Relaxed surfaces of Pd3Zn10O16 (Pmmm)

Miller indices refer to the conventional cell with roughly a = 6.0 Å, b = 6.0 Å, c = 8.6 Å. A slab's termination, or an adsorbate's site, needn't be the most stable one. Unless it was free, the lattice is the bulk crystal's, which may come from another functional.

A (001) slab (32 O, 6 Pd and 20 Zn atoms), relaxed in r2SCAN with the first 29 atoms held:
58
Lattice="6.0302 0 0 0 6.0629 0 0 0 29.3655" pbc="T T F"
Pd 0 0 11.405
O 1.309 1.515 11.405
O 4.721 1.515 11.405
Pd 0 3.031 11.405
O 1.309 4.548 11.405
O 4.721 4.548 11.405
O 0 0 13.399
O 0 3.031 13.43
Zn 1.563 1.468 13.52
Zn 4.467 1.468 13.52
Zn 1.563 4.595 13.52
Zn 4.467 4.595 13.52
O 3.015 0 13.695
O 3.015 3.031 13.67
Zn 3.015 0 15.671
O 1.557 1.667 15.671
O 4.473 1.667 15.671
Zn 0 3.031 15.671
Pd 3.015 3.031 15.671
O 1.557 4.395 15.671
O 4.473 4.395 15.671
O 3.015 0 17.647
O 3.015 3.031 17.671
Zn 1.563 1.468 17.821
Zn 4.467 1.468 17.821
Zn 1.563 4.595 17.821
Zn 4.467 4.595 17.821
O 0 0 17.942
O 0 3.031 17.911
Zn 3.014 6.06 7.147
O 1.721 1.53 7.166
O 4.544 1.767 7.198
Pd 3.015 3.03 7.18
Zn 6.024 3.041 7.16
O 1.488 4.296 7.199
O 4.311 4.53 7.169
O 3.016 3.03 9.103
O 3.014 6.062 9.193
Zn 1.545 1.43 9.264
Zn 4.493 1.444 9.271
Zn 1.535 4.619 9.273
Zn 4.481 4.634 9.27
O 6.03 0 9.414
O 0.001 3.032 9.391
Pd 0.009 0.004 19.929
O 1.329 1.517 19.908
O 4.739 1.517 19.886
Pd 0.011 3.035 19.915
O 4.738 4.547 19.887
O 1.329 4.551 19.908
O 0.148 0.025 21.991
Zn 1.45 1.534 22.026
O 0.147 3.057 21.968
Zn 1.45 4.568 22.027
Zn 4.249 0.094 22.243
Zn 4.245 3.126 22.219
O 3.208 1.608 22.613
O 3.208 4.637 22.613

A (110) slab (48 O, 9 Pd and 30 Zn atoms), relaxed in r2SCAN with the first 29 atoms held:
87
Lattice="8.5511 0 0 0 8.5308 0 0 0 25.2515" pbc="T T F"
O 1.997 0 11.416
Zn 6.408 2.115 11.483
O 2.28 4.265 11.484
Zn 6.408 6.416 11.483
Pd 0 0 11.556
O 0 1.994 11.556
Zn 2.143 2.115 11.629
O 4.276 2.265 11.556
Pd 4.276 4.265 11.556
O 6.271 4.265 11.628
O 4.276 6.266 11.556
Zn 2.143 6.416 11.629
O 0 6.537 11.556
O 6.554 0 11.697
O 8.4 0 13.553
O 4.336 4.265 13.552
Pd 6.402 0 13.694
O 6.402 2.025 13.694
Zn 0.061 2.115 13.7
Zn 4.191 2.115 13.688
O 2.126 2.289 13.694
Zn 2.126 4.265 13.694
Zn 6.402 4.265 13.694
O 2.126 6.242 13.694
Zn 0.061 6.416 13.7
Zn 4.191 6.416 13.688
O 6.402 6.506 13.694
O 4.404 0 13.835
O 8.467 4.265 13.836
O 6.17 8.341 6.971
O 6.629 4.538 7.215
O 4.45 1.936 7.349
Zn 2.295 2.192 7.32
O 8.416 2.281 7.344
Pd 0.003 4.266 7.308
O 0.214 6.246 7.324
Zn 2.182 6.229 7.318
O 4.09 6.518 7.333
Zn 6.534 6.49 7.296
Pd 4.268 8.49 7.301
O 2.269 0.177 7.397
Zn 6.539 1.731 7.407
O 2.01 4.104 7.372
O 0.095 4.283 9.23
Zn 6.323 4.276 9.235
O 4.115 8.53 9.232
Pd 2.124 0.02 9.413
Zn 4.395 2.146 9.408
Zn 8.477 2.121 9.409
O 6.431 2.299 9.439
Zn 2.162 4.257 9.444
O 6.423 6.27 9.437
Zn 4.368 6.385 9.391
Zn 8.468 6.462 9.386
O 2.147 2.036 9.47
O 2.135 6.515 9.483
O 0.145 0.019 9.561
O 4.215 4.266 9.558
O 6.257 0.02 15.698
O 6.535 4.292 15.721
O 4.243 2.026 15.792
Zn 2.088 2.155 15.795
Zn 6.354 2.201 15.821
O 8.486 2.276 15.768
Pd 8.535 4.296 15.835
O 8.54 6.29 15.799
Zn 2.153 6.351 15.827
O 4.28 6.558 15.793
Pd 4.275 0.038 15.857
O 1.971 4.262 15.872
Zn 6.346 6.389 15.883
O 2.282 0.015 16.04
Zn 8.281 1.571 17.744
O 4.127 0.266 17.859
O 1.74 1.967 17.883
Zn 4.43 2.23 17.942
O 6.478 2.316 17.896
O 0.113 4.511 17.883
Zn 4.285 5.934 17.864
O 6.259 6.059 17.935
O 2.41 6.521 17.912
Zn 8.278 6.508 17.893
Zn 2.037 4.052 18.006
Zn 6.571 4.192 17.974
Pd 2.143 8.506 17.972
O 3.917 4.028 18.338
O 0.225 8.283 18.276
